Relaxed structures from a DFT study of an ordered monolayer of the alkene C20H40 (Si-H* + R-CH=CH2 → Si-CH2CH2R*, R = octadecyl) on Si(111), with one H on each top Si atom

They can include metastable forms, forms that only their symmetry keeps from distorting, and reference structures, such as a clean host or a free molecule. Many lattices were held, and may come from another functional. Learned potentials proposed many of the starting structures, and made any amorphous part.

A slab (40 C, 86 H and 18 Si atoms), relaxed in rev-vdW-DF2 with the first 9 atoms held:
144
Lattice="-5.7655 3.3287 0 -5.7655 -3.3287 0 0 0 54" pbc="T T F"
H -3.844 -2.219 1
H -5.766 1.11 1
H -1.922 1.11 1
Si -3.844 -2.219 2.496
Si -5.766 1.11 2.496
Si -1.922 1.11 2.496
Si -7.687 0 3.28
Si -3.844 0 3.28
Si 0 0 3.28
Si -5.753 -3.317 5.645
Si -7.688 -0.021 5.631
Si -3.846 -0.007 5.634
Si -7.675 2.202 6.376
Si -3.846 2.202 6.442
Si -5.764 -1.092 6.471
Si -7.662 2.174 8.706
Si -3.849 2.189 8.806
Si -5.753 -1.075 8.853
Si -1.899 1.04 9.499
Si -9.585 1.102 9.527
Si -5.785 1.16 9.695
H -1.855 0.853 10.995
C -9.511 1.05 11.432
H -7.767 -0.233 11.524
H -9.28 -1.083 11.616
C -5.922 1.477 11.623
H -4.776 -2.267 11.828
H -3.27 -1.353 11.798
H -5.499 2.48 11.796
H -6.99 1.575 11.867
C -8.777 -0.168 11.96
H -4.188 0.341 12.206
H -5.687 -0.56 12.251
C -5.247 0.42 12.505
H -6.945 -1.492 13.52
C -8.679 -0.211 13.474
H -2.7 0.977 13.533
H -8.166 0.697 13.842
C -7.96 -1.465 13.95
H -9.695 -0.161 13.907
C -5.294 0.569 14.042
H -3.559 -0.684 14.341
H -5.071 -1.555 14.351
H -6.336 0.641 14.39
H -4.814 1.512 14.351
C -4.596 -0.627 14.716
H -6.136 -2.863 15.466
C -7.879 -1.59 15.462
H -1.886 -0.407 15.466
H -7.378 -0.699 15.88
C -1.384 0.474 15.902
H -3.132 1.756 15.888
C -4.564 -0.669 16.254
H -10.098 0.51 16.374
H -8.585 1.383 16.376
H -4.074 0.235 16.649
H -5.591 -0.638 16.655
C -3.843 -1.919 16.787
C -1.293 0.316 17.414
H -6.822 1.497 17.401
H -5.309 2.377 17.407
H -6.56 -2.128 17.846
H -2.309 0.322 17.846
C -6.323 2.378 17.842
C -3.772 -2.047 18.316
H -9.296 -0.871 18.359
H -7.785 0.008 18.365
H -4.791 -2.037 18.738
H -3.279 -1.157 18.742
C -8.804 0.018 18.788
H -5.994 0.065 19.355
H -4.482 0.947 19.36
C -6.233 2.213 19.357
C -5.498 0.949 19.792
H -7.25 2.216 19.787
H -5.738 3.098 19.793
H -6.965 -1.412 20.336
C -8.718 -0.14 20.312
H -2.711 1.036 20.33
H -9.734 -0.135 20.741
H -8.223 0.745 20.747
C -7.982 -1.407 20.764
H -5.171 -1.36 21.317
H -3.659 -0.478 21.324
C -5.41 0.789 21.309
H -6.427 0.794 21.738
H -4.915 1.675 21.743
C -4.676 -0.475 21.753
H -6.137 -2.841 22.306
C -7.892 -1.572 22.286
H -1.882 -0.395 22.298
H -7.398 -0.687 22.722
C -1.389 0.491 22.734
H -3.143 1.76 22.716
C -4.591 -0.632 23.271
H -10.114 0.548 23.281
H -8.603 1.431 23.289
C -3.855 -1.895 23.716
H -5.608 -0.629 23.698
H -4.098 0.254 23.706
C -1.301 0.328 24.256
H -6.823 1.505 24.277
H -5.312 2.387 24.284
H -6.574 -2.114 24.691
H -2.319 0.332 24.683
C -6.33 2.392 24.71
C -3.771 -2.052 25.234
H -9.293 -0.873 25.245
H -7.782 0.011 25.253
H -4.788 -2.049 25.662
H -3.278 -1.166 25.67
C -8.8 0.014 25.68
C -6.248 2.239 26.233
H -6.002 0.088 26.273
H -4.492 0.972 26.282
C -5.512 0.979 26.702
H -7.267 2.246 26.656
H -5.758 3.129 26.663
H -6.962 -1.408 27.22
C -8.717 -0.142 27.197
H -2.707 1.037 27.211
C -7.981 -1.404 27.645
H -9.734 -0.14 27.624
H -8.225 0.745 27.632
C -5.439 0.837 28.228
H -5.193 -1.313 28.289
H -3.685 -0.43 28.296
H -6.46 0.845 28.645
C -4.706 -0.419 28.713
H -4.952 1.73 28.654
H -6.133 -2.831 29.215
C -7.9 -1.558 29.163
H -1.886 -0.393 29.201
H -7.409 -0.671 29.595
C -1.398 0.508 29.597
H -3.152 1.774 29.585
C -4.636 -0.549 30.24
H -10.157 0.605 30.371
H -8.628 1.5 30.381
C -3.906 -1.804 30.73
H -5.659 -0.541 30.656
H -4.142 0.344 30.662
H -1.35 0.411 30.694
H -3.888 -1.847 31.83

A slab (40 C, 86 H and 18 Si atoms), relaxed in rev-vdW-DF2 with the first 9 atoms held:
144
Lattice="-5.7655 3.3287 0 -5.7655 -3.3287 0 0 0 54" pbc="T T F"
H -3.844 -2.219 1
H -5.766 1.11 1
H -1.922 1.11 1
Si -3.844 -2.219 2.496
Si -5.766 1.11 2.496
Si -1.922 1.11 2.496
Si -7.687 0 3.28
Si -3.844 0 3.28
Si 0 0 3.28
Si -7.684 0.002 5.635
Si -3.844 -0.015 5.633
Si -0.011 -0.004 5.642
Si -5.767 -1.111 6.438
Si -3.843 2.21 6.392
Si -7.696 2.212 6.46
Si -9.578 -1.075 8.729
Si -5.737 -1.081 8.799
Si -1.924 -1.069 8.833
Si -5.732 1.152 9.539
Si -7.666 -2.158 9.592
Si -9.611 1.104 9.601
H -5.697 1.143 11.055
H -5.178 -2.86 11.538
C -9.859 0.658 11.456
C -1.993 0.976 11.498
H -9.402 -0.338 11.576
H -1.52 -0.006 11.696
H -3.069 0.812 11.701
H -6.126 -1.236 12.422
H -7.634 -0.353 12.402
C -7.214 -1.362 12.536
H -4.09 -0.771 12.522
H -8.31 1.711 12.549
C -3.637 -1.776 12.605
C -7.544 -1.895 13.936
H -5.078 -2.528 14.026
H -9.325 -0.066 14.027
H -1.364 0.41 14.025
C -9.752 0.948 13.964
H -2.876 1.298 14.007
C -7.069 -1.065 15.128
H -5.977 -0.927 15.084
H -3.94 -0.534 15.103
H -7.493 -0.049 15.078
H -8.181 1.914 15.105
C -3.513 -1.554 15.159
H -4.978 -2.343 16.531
C -3.886 -2.199 16.491
C -7.457 -1.727 16.453
H -9.231 0.111 16.53
H -1.269 0.578 16.481
H -2.79 1.459 16.478
C -3.433 -1.417 17.722
H -2.335 -1.278 17.694
C -7.018 -0.967 17.705
H -5.925 -0.825 17.69
H -3.858 -0.395 17.694
H -7.438 0.052 17.689
H -4.924 -2.248 19.043
C -3.831 -2.105 19.026
C -7.425 -1.67 19
H -9.178 0.204 19.044
H -1.237 0.635 19.01
H -2.759 1.517 19.01
C -3.399 -1.357 20.286
H -2.301 -1.215 20.276
C -6.997 -0.932 20.27
H -5.904 -0.789 20.263
H -3.825 -0.335 20.276
H -7.418 0.087 20.265
H -4.904 -2.216 21.576
C -3.811 -2.072 21.571
C -7.411 -1.65 21.556
H -9.156 0.238 21.575
H -1.22 0.656 21.559
H -2.744 1.536 21.56
C -3.388 -1.342 22.844
H -2.29 -1.2 22.842
C -6.989 -0.92 22.832
H -5.896 -0.775 22.83
H -3.814 -0.319 22.844
H -7.411 0.099 22.83
H -4.9 -2.212 24.121
C -3.806 -2.067 24.122
C -7.406 -1.643 24.113
H -9.151 0.242 24.12
H -1.216 0.662 24.113
H -2.739 1.543 24.114
C -3.387 -1.345 25.4
H -2.289 -1.204 25.402
C -6.987 -0.918 25.392
H -5.894 -0.774 25.392
H -3.811 -0.321 25.403
H -7.408 0.1 25.393
H -4.904 -2.216 26.67
C -3.811 -2.075 26.673
C -7.406 -1.645 26.67
H -9.157 0.234 26.669
H -1.216 0.66 26.669
H -2.739 1.542 26.67
C -3.393 -1.358 27.956
H -2.295 -1.218 27.961
C -6.987 -0.922 27.951
H -5.894 -0.779 27.951
H -3.817 -0.335 27.963
H -7.408 0.096 27.953
H -4.911 -2.237 29.22
C -3.818 -2.095 29.226
C -7.406 -1.652 29.227
H -9.163 0.215 29.218
H -1.214 0.654 29.223
H -2.739 1.531 29.225
C -3.403 -1.381 30.511
H -2.305 -1.24 30.516
C -6.992 -0.935 30.513
H -5.899 -0.791 30.519
H -3.826 -0.358 30.518
H -7.415 0.082 30.521
H -4.922 -2.257 31.778
C -3.828 -2.116 31.781
C -7.419 -1.68 31.777
H -9.174 0.193 31.777
H -1.229 0.626 31.759
H -2.752 1.503 31.76
C -3.409 -1.394 33.06
H -2.311 -1.252 33.057
C -7.023 -0.993 33.085
H -5.93 -0.851 33.115
H -3.834 -0.371 33.058
H -7.446 0.025 33.113
H -4.917 -2.256 34.342
C -3.825 -2.113 34.342
C -7.48 -1.782 34.314
H -9.169 0.199 34.344
H -1.291 0.527 34.258
H -2.81 1.408 34.258
C -3.4 -1.373 35.61
H -3.84 -0.362 35.649
H -2.305 -1.251 35.652
C -7.115 -1.154 35.658
H -6.027 -1.047 35.772
H -7.553 -0.152 35.769
H -3.713 -1.91 36.52
H -7.479 -1.771 36.496

A slab (40 C, 86 H and 18 Si atoms), relaxed in rev-vdW-DF2 with the first 9 atoms held:
144
Lattice="-5.7655 3.3287 0 -5.7655 -3.3287 0 0 0 54" pbc="T T F"
H -3.844 -2.219 1
H -5.766 1.11 1
H -1.922 1.11 1
Si -3.844 -2.219 2.496
Si -5.766 1.11 2.496
Si -1.922 1.11 2.496
Si -7.687 0 3.28
Si -3.844 0 3.28
Si 0 0 3.28
Si -5.764 -3.311 5.63
Si -7.698 -0.006 5.641
Si -3.84 -0.006 5.638
Si -5.769 -1.09 6.446
Si -7.664 2.217 6.416
Si -3.869 2.207 6.428
Si -5.75 -1.083 8.811
Si -7.625 2.203 8.766
Si -3.889 2.2 8.785
Si -9.555 1.109 9.479
Si -1.944 1.111 9.497
Si -5.765 1.102 9.744
H -2.05 1.11 11.002
H -5.708 -3.104 11.319
H -5.697 -1.376 11.418
C -9.522 1.09 11.38
H -3.208 -1.355 11.745
H -8.938 0.213 11.709
C -5.923 1.09 11.71
C -5.216 -2.268 11.838
H -6.559 0.218 11.955
H -6.542 1.965 11.98
H -4.002 0.22 12.234
H -4.026 1.96 12.292
C -4.624 1.072 12.549
C -5.54 -2.332 13.345
H -6.193 -1.485 13.623
H -0.371 0.095 13.57
H -3.681 -1.431 13.897
H -9.413 0.158 13.886
C -4.765 1.018 14.091
C -4.275 -2.314 14.177
H -5.336 0.122 14.385
H -5.364 1.873 14.446
H -8.578 -1.435 14.485
H -2.804 0.15 14.473
C -3.4 1.017 14.814
C -4.428 -2.324 15.686
H -8.244 0.139 15.917
H -8.25 1.884 15.916
H -5.012 -1.449 16.023
H -10.769 0.121 16.016
C -8.801 1.01 16.302
C -3.452 1.007 16.356
H -7.257 -1.444 16.627
H -1.488 0.137 16.626
H -4.015 0.127 16.706
H -4.023 1.879 16.716
C -2.055 1.009 16.998
C -8.735 1.009 17.819
H -6.765 0.139 17.877
H -6.768 1.888 17.88
H -3.509 -1.444 18.221
H -9.271 0.131 18.22
C -7.29 1.012 18.302
C -2.02 1.009 18.536
H -5.811 -3.19 18.704
H -5.814 -1.443 18.706
H -8.334 -1.445 18.923
H -2.566 0.133 18.923
C -6.358 -2.318 19.103
H -5.16 0.14 19.826
C -7.137 1.009 19.816
H -5.167 1.89 19.83
H -7.656 0.13 20.239
H -7.662 1.882 20.243
C -5.678 1.012 20.261
C -6.256 -2.319 20.637
H -4.281 -1.438 20.743
H -10.04 0.142 20.738
H -6.792 -1.447 21.045
H -1.021 0.132 21.043
C -4.811 -2.316 21.153
H -3.523 0.143 21.779
C -5.503 1.009 21.775
H -3.531 1.894 21.786
H -6.016 0.13 22.203
C -4.041 1.014 22.215
H -6.024 1.881 22.208
C -4.67 -2.32 22.681
H -2.695 -1.433 22.749
H -8.45 0.146 22.74
H -5.2 -1.449 23.104
H -10.956 0.13 23.099
C -8.98 1.016 23.166
H -7.659 -1.431 23.747
H -1.881 0.148 23.737
C -3.864 1.009 23.731
H -4.375 0.129 24.158
C -2.403 1.017 24.174
H -4.386 1.879 24.166
H -6.832 0.148 24.733
C -8.819 1.01 24.691
H -6.844 1.897 24.742
H -3.581 -1.45 25.121
H -9.335 0.13 25.112
C -7.36 1.017 25.162
H -6.008 -3.18 25.702
H -6.02 -1.43 25.712
C -2.226 1.01 25.691
C -6.531 -2.311 26.137
H -8.515 -1.449 26.126
H -2.737 0.13 26.117
H -5.21 0.148 26.735
C -7.196 1.011 26.687
H -5.221 1.898 26.744
H -7.713 0.131 27.106
H -7.724 1.879 27.115
C -5.738 1.018 27.162
C -6.358 -2.318 27.654
H -4.386 -1.431 27.682
H -10.14 0.148 27.674
C -4.9 -2.311 28.105
H -6.882 -1.449 28.088
H -1.105 0.13 28.079
C -5.583 1.011 28.688
H -3.598 0.148 28.752
H -3.609 1.896 28.76
H -6.102 0.131 29.104
H -6.114 1.88 29.113
C -4.13 1.017 29.176
C -4.732 -2.317 29.624
H -2.745 -1.427 29.68
H -8.501 0.142 29.674
H -11.012 0.133 30.044
H -5.256 -1.448 30.052
C -9.037 1.018 30.064
C -3.984 1.012 30.703
H -7.755 -1.421 30.847
H -1.98 0.136 30.837
H -4.503 0.13 31.117
H -4.512 1.885 31.125
H -8.934 1.014 31.161
C -2.534 1.017 31.195
H -2.489 1.01 32.295

A slab (40 C, 88 H and 24 Si atoms), relaxed in rev-vdW-DF2 with the first 12 atoms held:
152
Lattice="7.6873 0 0 3.8437 6.6574 0 0 0 54" pbc="T T F"
H 1.922 1.11 1
H 5.766 1.11 1
H 3.844 4.438 1
H 7.687 4.438 1
Si 1.922 1.11 2.496
Si 5.766 1.11 2.496
Si 3.844 4.438 2.496
Si 7.687 4.438 2.496
Si 0 0 3.28
Si 3.844 0 3.28
Si 1.922 3.329 3.28
Si 5.766 3.329 3.28
Si 3.833 0.004 5.642
Si 1.929 3.323 5.629
Si 5.755 3.333 5.642
Si 3.85 6.652 5.629
Si 7.686 2.219 6.391
Si 9.608 5.547 6.391
Si 3.841 2.219 6.463
Si 5.762 5.547 6.462
Si 7.687 2.213 8.729
Si 9.609 5.542 8.729
Si 3.824 2.236 8.837
Si 5.746 5.564 8.838
Si 5.779 1.096 9.505
Si 7.701 4.424 9.506
Si 1.883 1.136 9.613
Si 3.805 4.465 9.613
H 5.907 1.028 11.007
H 7.827 4.356 11.008
C 1.793 1.133 11.53
H 5.444 3.161 11.529
C 3.714 4.461 11.531
H 7.365 6.49 11.529
H 0.981 0.441 11.823
H 2.903 3.769 11.824
H 1.491 2.131 11.902
H 3.413 5.459 11.903
H 3.88 1.484 11.985
H 5.801 4.813 11.986
C 3.133 0.683 12.122
C 5.055 4.011 12.122
H 6.494 2.018 13.225
H 8.416 5.347 13.224
C 3.128 0.245 13.588
C 5.051 3.574 13.589
H 5.29 0.207 13.757
H 4.198 2.894 13.774
H 7.213 3.536 13.756
H 6.119 6.223 13.773
C 6.358 2.857 13.938
C 8.279 6.185 13.938
H 2.971 1.115 14.255
H 4.893 4.444 14.256
H 7.642 0.599 14.849
H 9.564 3.927 14.847
H 8.573 2 15.374
C 6.429 2.31 15.361
H 10.494 5.33 15.374
C 8.349 5.637 15.36
C 7.653 1.424 15.589
H 5.512 1.731 15.581
C 9.574 4.752 15.588
H 7.433 5.057 15.578
H 6.434 3.146 16.088
H 8.352 6.472 16.087
H 3.111 2.408 16.481
H 5.034 5.738 16.482
H 2.175 0.454 16.989
C 7.731 0.842 16.998
H 4.095 3.781 16.987
C 9.651 4.17 16.997
H 6.795 0.297 17.222
C 3.157 3.24 17.213
H 8.715 3.624 17.22
C 5.081 6.569 17.214
H 7.775 1.668 17.735
H 9.695 4.996 17.734
H 4.373 0.904 18.137
H 6.296 4.233 18.138
H 5.355 2.28 18.638
C 3.225 2.67 18.629
H 7.278 5.608 18.64
C 5.148 5.999 18.63
C 4.415 1.74 18.862
H 2.286 2.13 18.854
C 6.338 5.069 18.863
H 4.209 5.459 18.855
H 1.348 0.176 19.357
H 3.268 3.505 19.356
H 7.53 2.729 19.794
H 9.451 6.059 19.793
H 6.602 0.771 20.287
C 4.475 1.178 20.281
H 8.524 4.099 20.288
C 6.398 4.506 20.282
C 5.659 0.24 20.515
H 3.532 0.645 20.506
C 7.581 3.568 20.516
H 5.454 3.974 20.506
H 4.524 2.015 21.006
H 6.446 5.343 21.006
H 1.074 1.222 21.448
H 2.994 4.552 21.447
H 2.078 2.587 21.939
C 7.641 3.008 21.936
H 4 5.915 21.938
C 9.563 6.338 21.935
C 8.819 2.062 22.169
H 6.695 2.482 22.165
C 10.74 5.392 22.168
H 8.617 5.813 22.165
H 5.777 0.519 22.658
H 7.698 3.846 22.658
H 4.223 3.043 23.111
H 6.146 6.373 23.111
H 3.311 1.076 23.605
C 1.188 1.507 23.591
H 5.232 4.403 23.603
C 3.11 4.836 23.59
C 2.361 0.556 23.831
H 7.927 0.987 23.82
C 4.282 3.884 23.83
H 9.848 4.316 23.82
H 8.935 2.348 24.309
H 10.857 5.677 24.308
H 5.425 1.527 24.778
H 7.347 4.856 24.779
C 2.407 0.001 25.254
H 6.448 2.876 25.272
C 4.329 3.33 25.253
H 8.369 6.205 25.274
C 5.491 2.368 25.497
H 3.376 2.817 25.477
C 7.413 5.696 25.498
H 5.297 6.145 25.477
H 2.468 0.84 25.975
H 4.392 4.169 25.973
H 8.547 3.317 26.431
H 10.47 6.646 26.43
C 5.53 1.809 26.92
C 7.451 5.138 26.921
H 7.655 1.314 27.008
H 9.576 4.642 27.008
C 6.678 0.826 27.146
H 4.566 1.316 27.138
C 8.599 4.154 27.147
H 6.487 4.644 27.139
H 5.609 2.645 27.64
H 7.53 5.973 27.641
H 6.657 0.398 28.161
H 8.578 3.726 28.162

A slab (40 C, 88 H and 24 Si atoms), relaxed in rev-vdW-DF2 with the first 12 atoms held:
152
Lattice="-3.8437 6.6574 0 -5.7655 -3.3287 0 0 0 54" pbc="T T F"
H -3.844 -2.219 1
H -5.766 1.11 1
H -1.922 1.11 1
H -3.844 4.438 1
Si -3.844 -2.219 2.496
Si -5.766 1.11 2.496
Si -1.922 1.11 2.496
Si -3.844 4.438 2.496
Si -3.844 0 3.28
Si 0 0 3.28
Si -5.766 3.329 3.28
Si -1.922 3.329 3.28
Si -3.843 -0.004 5.636
Si -9.606 3.33 5.64
Si -5.77 3.331 5.634
Si -1.923 3.331 5.643
Si -5.763 -1.108 6.437
Si -7.683 2.223 6.445
Si -3.852 2.216 6.42
Si -5.759 5.55 6.433
Si -5.75 -1.069 8.796
Si -3.855 2.214 8.773
Si -7.665 2.254 8.808
Si -5.751 5.555 8.792
Si -1.918 1.132 9.529
Si -3.818 4.43 9.536
Si -3.827 -2.179 9.604
Si -5.759 1.138 9.635
H -1.999 1.14 11.036
H -3.826 4.351 11.045
H -9.387 3.151 11.42
C -7.623 4.415 11.517
C -5.814 0.923 11.55
H -5.594 -0.149 11.687
H -6.876 1.033 11.843
H -6.792 3.735 11.781
H -3.505 -1.253 11.928
H -3.913 1.886 12.044
C -5.099 -2.761 12.105
H -5.84 -1.944 12.144
C -4.904 1.719 12.503
H -5.325 2.725 12.68
H -4.778 5.283 13.128
H -8.103 2.437 13.455
C -8.855 3.249 13.483
H -4.046 0.122 13.697
H -6.525 -0.164 13.843
H -1.355 0.143 13.93
C -4.701 1.002 13.855
C -4.438 5.995 13.908
H -4.653 -2.677 14.232
C -5.997 0.534 14.521
H -4.149 1.676 14.541
H -6.677 1.397 14.653
H -5.97 3.856 14.819
H -3.598 4.523 15.244
C -4.405 5.281 15.256
H -2.699 -1.313 15.582
H -1.631 1.728 15.578
C -5.725 4.597 15.605
H -5.01 -0.925 15.789
C -5.812 -0.166 15.871
H -4.137 6 16.054
C -7.102 -0.846 16.335
H -2.156 3.229 16.345
H -7.252 2.451 16.536
H -5.468 0.561 16.632
H -4.884 3.165 16.988
C -5.708 3.905 16.967
H -2.744 0.292 17.289
C -7.023 3.208 17.31
H -7.848 3.945 17.263
H -6.177 -2.227 17.727
C -1.262 1.811 17.706
H -5.468 4.647 17.754
H -3.405 1.771 17.993
C -2.551 1.067 18.057
H -2.752 4.375 18.236
H -6.81 -0.76 18.483
H -6.178 1.822 18.74
C -7.019 2.542 18.684
H -3.4 5.862 18.93
H -4.009 -1.112 18.98
C -8.324 1.817 19.006
C -2.546 0.416 19.44
H -1.691 -0.284 19.516
H -6.815 3.302 19.464
H -4.697 0.365 19.66
C -3.842 -0.334 19.75
H -4.036 2.972 19.92
H -2.371 1.189 20.213
C -8.339 1.168 20.389
H -7.484 0.467 20.473
H -4.724 4.448 20.598
H -5.325 -2.504 20.664
C -3.87 3.749 20.69
C -3.864 -0.978 21.136
H -3.01 -1.676 21.231
H -8.169 1.941 21.163
H -6.017 -1.028 21.342
C -5.162 -1.727 21.436
H -5.349 1.574 21.609
H -3.701 -0.2 21.907
C -3.892 3.106 22.076
H -3.034 2.41 22.169
H -6.043 3.049 22.286
C -5.186 2.354 22.378
H -4.736 6.095 22.354
C -5.188 -2.371 22.822
H -3.73 3.884 22.847
H -8.179 3.586 22.915
H -1.575 0.914 23.042
C -0.721 0.212 23.127
H -6.669 0.188 23.313
H -5.02 -1.593 23.592
C -5.2 1.714 23.765
H -4.343 1.017 23.853
H -7.348 1.663 24.005
C -6.492 0.964 24.082
H -6.07 4.716 24.064
H -5.03 2.494 24.531
C -4.579 6.222 24.511
H -3.733 5.512 24.591
C -2.037 -1.169 24.835
H -2.884 -0.459 24.763
H -2.215 2.142 25.039
H -0.548 0.339 25.28
H -5.631 -0.383 25.535
C -6.484 0.32 25.467
C -2.009 2.909 25.811
H -7.384 3.34 25.795
H -2.86 3.615 25.766
H -6.292 1.097 26.232
C -5.88 4.84 26.22
H -5.038 4.124 26.285
H -4.182 -1.83 26.501
C -7.181 4.114 26.561
H -3.538 0.778 26.788
H -1.835 -1.046 26.987
H -1.134 1.524 27.214
C -1.972 2.245 27.188
C -3.276 1.534 27.546
H -8.689 1.96 27.532
H -4.112 2.251 27.599
C -7.167 3.467 27.947
H -6.32 2.759 28.008
H -1.739 3.008 27.955
C -8.467 2.737 28.281
H -9.321 3.434 28.295
H -3.211 1.025 28.521
H -6.967 4.245 28.708
H -8.419 2.25 29.268

A slab (40 C, 88 H and 24 Si atoms), relaxed in rev-vdW-DF2 with the first 12 atoms held:
152
Lattice="7.6873 0 0 3.8437 6.6574 0 0 0 54" pbc="T T F"
H 1.922 1.11 1
H 5.766 1.11 1
H 3.844 4.438 1
H 7.687 4.438 1
Si 1.922 1.11 2.496
Si 5.766 1.11 2.496
Si 3.844 4.438 2.496
Si 7.687 4.438 2.496
Si 0 0 3.28
Si 3.844 0 3.28
Si 1.922 3.329 3.28
Si 5.766 3.329 3.28
Si 3.835 0.007 5.635
Si 1.928 3.323 5.638
Si 5.757 3.336 5.635
Si 3.849 6.652 5.638
Si 7.678 2.222 6.399
Si 9.6 5.55 6.399
Si 3.851 2.218 6.459
Si 5.772 5.546 6.459
Si 7.661 2.224 8.74
Si 9.583 5.553 8.74
Si 3.864 2.21 8.833
Si 5.786 5.539 8.833
Si 1.89 1.134 9.525
Si 3.812 4.462 9.525
Si 5.797 1.076 9.609
Si 7.719 4.405 9.609
H 1.797 1.218 11.029
H 3.719 4.546 11.029
C 5.898 1.036 11.538
C 7.82 4.366 11.538
H 5.313 3.107 11.719
H 7.235 6.437 11.718
H 6.959 1.161 11.831
H 3.974 1.982 11.809
H 8.88 4.491 11.831
H 5.896 5.312 11.808
H 5.597 0.038 11.901
H 7.518 3.367 11.901
C 5.019 2.132 12.145
C 6.941 5.461 12.144
H 2.331 0.963 13.499
H 4.253 4.291 13.5
C 5.005 2.276 13.669
H 3 3.075 13.702
C 6.927 5.606 13.668
H 4.921 6.404 13.702
H 6.02 2.528 14.036
H 7.941 5.857 14.035
C 2.084 0.042 14.062
H 4.733 1.316 14.146
C 4.006 3.37 14.062
H 6.654 4.646 14.145
H 8.816 2.328 15.156
H 10.739 5.656 15.157
C 1.997 0.387 15.547
H 7.632 1.065 15.489
C 3.92 3.716 15.547
H 9.555 4.394 15.49
C 0.931 1.454 15.809
C 2.854 4.783 15.81
H 2.981 0.744 15.906
H 4.904 4.072 15.906
H 3.691 2.808 16.137
H 5.612 6.137 16.137
H 5.636 0.47 16.782
H 7.559 3.801 16.782
H 6.444 2.502 17.209
H 8.366 5.828 17.212
C 8.528 1.926 17.259
C 10.451 5.254 17.26
C 7.417 2.953 17.481
C 9.339 6.28 17.483
H 1.812 2.357 17.568
H 3.734 5.686 17.569
H 0.673 1.056 17.923
H 2.597 4.384 17.924
H 4.409 2.002 18.427
H 6.327 5.33 18.426
C 5.425 0.155 18.914
H 3.326 0.683 18.876
C 7.345 3.484 18.913
H 5.246 4.01 18.877
C 4.292 1.157 19.134
C 6.212 4.485 19.134
H 6.391 0.624 19.18
H 8.311 3.954 19.18
H 7.223 2.635 19.613
H 9.146 5.964 19.615
H 1.275 0.21 20.086
H 3.196 3.538 20.087
H 2.125 2.209 20.536
H 4.044 5.54 20.534
C 4.228 1.697 20.563
C 6.147 5.025 20.563
H 5.192 2.177 20.818
C 3.088 2.689 20.791
H 7.112 5.504 20.818
C 5.009 6.019 20.79
H 4.12 0.85 21.27
H 6.039 4.178 21.269
H 7.763 1.741 21.751
H 9.686 5.069 21.754
H 6.688 0.413 22.194
C 3.026 3.223 22.222
H 8.611 3.741 22.195
C 4.947 6.553 22.221
H 2.067 0.374 22.477
C 7.652 0.89 22.452
H 3.991 3.701 22.478
C 9.576 4.217 22.453
H 2.917 2.374 22.925
H 4.838 5.705 22.924
H 6.564 3.265 23.422
H 8.486 6.591 23.423
C 7.59 1.418 23.885
H 5.488 1.939 23.865
C 9.514 4.745 23.887
H 7.411 5.265 23.869
H 8.556 1.892 24.144
C 6.454 2.413 24.122
H 10.479 5.219 24.146
C 8.378 5.74 24.124
H 7.479 0.566 24.583
H 9.403 3.892 24.585
H 3.469 1.469 25.097
H 5.388 4.797 25.096
H 2.38 0.152 25.532
H 4.3 3.481 25.535
C 6.399 2.942 25.555
C 8.322 6.27 25.557
H 5.447 0.083 25.81
C 3.35 0.616 25.794
H 7.367 3.412 25.809
C 5.27 3.945 25.794
H 6.287 2.092 26.256
H 8.21 5.421 26.259
H 2.305 3.029 26.75
H 4.227 6.357 26.748
C 3.294 1.145 27.228
C 5.217 4.475 27.228
H 1.193 1.746 27.266
H 3.117 5.076 27.274
C 2.19 2.18 27.443
C 4.114 5.511 27.445
H 4.274 1.584 27.486
H 6.199 4.914 27.484
H 3.151 0.299 27.925
H 5.076 3.629 27.926
H 2.201 2.583 28.468
H 4.131 5.918 28.469
